Relaxed structures: Fm-3m Pt(100) on Pm-3m MgPd(100)

5 cells of Pt(100) on 4 of MgPd(100), with [031] along [010]; the film is strained by +1.0% and +1.0% in the plane and −1.6% along its normal. The learned potential PET-MAD placed the film on the substrate, for up to three pairs of terminations. DFT then relaxed up to 6 Å on each side of the interface, with the rest of the substrate held and the rest of the film rigid, and the same atoms of each slab alone.

The interface (Mg16Pd16Pt30), relaxed in r2SCAN+rVV10:
62
Lattice="6.2844 0 0 0 6.2844 0 0 0 35.84" pbc="T T F"
Pd 1.57 1.571 6.648
Pd 4.712 1.571 6.648
Pd 1.57 4.713 6.648
Pd 4.712 4.713 6.648
Mg 3.141 -0.001 8.043
Mg 6.283 -0.001 8.043
Mg 3.141 3.142 8.043
Mg 6.283 3.142 8.043
Pd 1.572 1.572 9.649
Pd 4.714 1.572 9.649
Pd 1.572 4.714 9.649
Pd 4.714 4.714 9.649
Mg 3.141 0 11.18
Mg 6.283 0 11.18
Mg 3.141 3.142 11.18
Mg 6.283 3.142 11.18
Pd 1.571 1.571 12.747
Pd 4.71 1.572 12.745
Pd 4.71 4.713 12.747
Pd 1.571 4.714 12.774
Mg 3.151 0.002 14.377
Mg 6.28 0.009 14.369
Mg 3.14 3.132 14.377
Mg 6.275 3.141 14.37
Pd 1.562 1.568 15.772
Pd 4.717 4.711 15.772
Pd 4.714 1.574 15.988
Pd 1.568 4.717 15.997
Mg 2.675 0.346 17.734
Mg 0.465 2.813 17.732
Mg 3.48 3.619 17.737
Mg 5.947 5.83 17.73
Pt 1.571 4.72 19.398
Pt 0.344 0.983 19.71
Pt 2.8 2.172 19.711
Pt 5.309 3.491 19.712
Pt 4.119 5.947 19.709
Pt 2.189 0.282 21.624
Pt 4.714 1.577 21.623
Pt 0.955 2.873 21.625
Pt 3.418 4.103 21.625
Pt 6.009 5.337 21.625
Pt 0.314 0.949 23.544
Pt 2.829 2.206 23.544
Pt 5.342 3.462 23.544
Pt 4.086 5.977 23.544
Pt 1.572 4.72 23.572
Pt 2.2 0.32 25.46
Pt 4.714 1.577 25.46
Pt 0.943 2.834 25.46
Pt 3.457 4.091 25.46
Pt 5.971 5.348 25.46
Pt 0.316 0.948 27.39
Pt 2.83 2.205 27.39
Pt 5.343 3.462 27.39
Pt 1.573 4.719 27.39
Pt 4.087 5.976 27.39
Pt 2.2 0.321 29.271
Pt 4.714 1.578 29.271
Pt 0.943 2.835 29.271
Pt 3.457 4.092 29.271
Pt 5.971 5.348 29.271

The strained slab of Fm-3m Pt(100) alone (Pt30), relaxed in r2SCAN+rVV10:
30
Lattice="6.2844 0 0 0 6.2844 0 0 0 23.04" pbc="T T F"
Pt 0.316 0.95 6.746
Pt 2.828 2.207 6.747
Pt 5.344 3.464 6.747
Pt 1.573 4.72 6.746
Pt 4.086 5.977 6.747
Pt 2.201 0.318 8.626
Pt 4.714 1.576 8.625
Pt 0.944 2.833 8.627
Pt 3.457 4.089 8.626
Pt 5.972 5.347 8.626
Pt 0.314 0.947 10.556
Pt 2.827 2.203 10.555
Pt 5.341 3.461 10.556
Pt 1.571 4.717 10.555
Pt 4.084 5.974 10.556
Pt 2.201 0.319 12.483
Pt 4.715 1.576 12.483
Pt 0.944 2.833 12.483
Pt 3.458 4.09 12.483
Pt 5.971 5.346 12.483
Pt 0.316 0.947 14.413
Pt 2.83 2.203 14.413
Pt 5.344 3.46 14.413
Pt 1.573 4.717 14.413
Pt 4.087 5.974 14.413
Pt 2.201 0.32 16.294
Pt 4.714 1.576 16.294
Pt 0.944 2.833 16.294
Pt 3.457 4.09 16.294
Pt 5.971 5.347 16.294

The interface (Mg16Pd16Pt30), relaxed in r2SCAN+rVV10:
62
Lattice="6.2844 0 0 0 6.2844 0 0 0 35.84" pbc="T T F"
Mg 3.14 0.003 6.704
Mg 6.282 0.003 6.704
Mg 3.14 3.145 6.704
Mg 6.282 3.145 6.704
Pd 1.572 1.573 8.168
Pd 4.714 1.573 8.168
Pd 1.572 4.715 8.168
Pd 4.714 4.715 8.168
Mg 0.002 0.001 9.78
Mg 3.144 0.001 9.78
Mg 0.002 3.143 9.78
Mg 3.144 3.143 9.78
Pd 1.572 1.571 11.335
Pd 4.714 1.571 11.335
Pd 1.572 4.714 11.335
Pd 4.714 4.714 11.335
Mg 0.001 0.001 12.912
Mg 3.144 0.001 12.913
Mg 0.002 3.143 12.874
Mg 3.144 3.143 12.912
Pd 1.512 1.624 14.478
Pd 4.767 1.634 14.478
Pd 1.523 4.654 14.478
Pd 4.776 4.664 14.478
Mg 3.145 0.004 15.835
Mg 0.003 0.004 16.07
Mg 3.144 3.142 16.07
Mg 0.006 3.142 16.464
Pd 1.63 1.299 17.48
Pd 4.445 1.519 17.474
Pd 1.846 4.771 17.471
Pd 4.661 4.984 17.466
Pt 3.156 0.009 19.504
Pt 5.821 1.27 19.617
Pt 1.907 2.684 19.614
Pt 4.406 3.639 19.623
Pt 0.491 5.055 19.619
Pt 1.307 0.638 21.528
Pt 3.776 1.866 21.527
Pt 2.536 4.45 21.53
Pt 5.007 5.682 21.53
Pt 0.015 3.16 21.552
Pt 3.157 0.017 23.47
Pt 5.678 1.27 23.451
Pt 1.904 2.538 23.451
Pt 4.409 3.78 23.451
Pt 0.636 5.049 23.451
Pt 1.272 0.645 25.373
Pt 3.786 1.902 25.373
Pt 0.015 3.159 25.373
Pt 2.529 4.416 25.373
Pt 5.043 5.673 25.373
Pt 3.158 0.016 27.303
Pt 5.672 1.273 27.303
Pt 1.901 2.53 27.303
Pt 4.415 3.787 27.303
Pt 0.645 5.043 27.303
Pt 1.272 0.646 29.184
Pt 3.786 1.903 29.184
Pt 0.015 3.159 29.184
Pt 2.529 4.416 29.184
Pt 5.042 5.673 29.184
